Relaxed point defects in VC2Be2 (P-3m1)

Each is one defect in a periodic cell, named by the atoms that it adds and removes. Nearby atoms may have rearranged, and its site needn't be the most stable one. Unless it was free, the lattice is the bulk crystal's, which may come from another functional.

One interstitial H atom (Be16C16HV8, net moment 0.1 μB), relaxed in r2SCAN with the lattice free:
41
Lattice="2.9953 5.1879 0 -5.9905 0 0 0 0 9.9784" pbc="T T T"
V -1.497 2.591 0.055
C -2.984 1.733 1.276
C -0.01 1.733 1.276
C -1.497 4.308 1.276
C 1.498 4.32 1.336
Be -4.493 0.862 1.802
Be -1.497 0.88 1.847
Be -2.979 3.447 1.847
Be -0.016 3.447 1.847
Be -3.001 1.723 3.163
Be 0.006 1.723 3.163
Be -1.497 4.327 3.163
Be 1.498 4.32 3.187
C -4.493 0.862 3.708
C -1.497 0.865 3.714
C -2.992 3.454 3.714
C -0.003 3.454 3.714
V -4.493 2.589 4.984
V -1.497 2.591 4.987
V -2.993 5.186 4.984
V -0.002 5.186 4.984
C -2.994 1.727 6.26
C 0 1.727 6.26
C -1.497 4.32 6.26
C 1.498 4.32 6.263
Be -4.493 0.862 6.795
Be -1.497 0.866 6.799
Be -2.991 3.454 6.799
Be -0.003 3.454 6.799
Be -2.986 1.732 8.145
Be -0.009 1.732 8.145
Be -1.497 4.31 8.145
Be 1.498 4.32 8.109
C -4.493 0.862 8.635
C -1.497 0.856 8.684
C -3 3.458 8.684
C 0.005 3.458 8.684
H -4.493 0.862 9.755
V 1.498 2.751 9.975
V 0.139 5.105 9.975
V 2.857 5.105 9.975
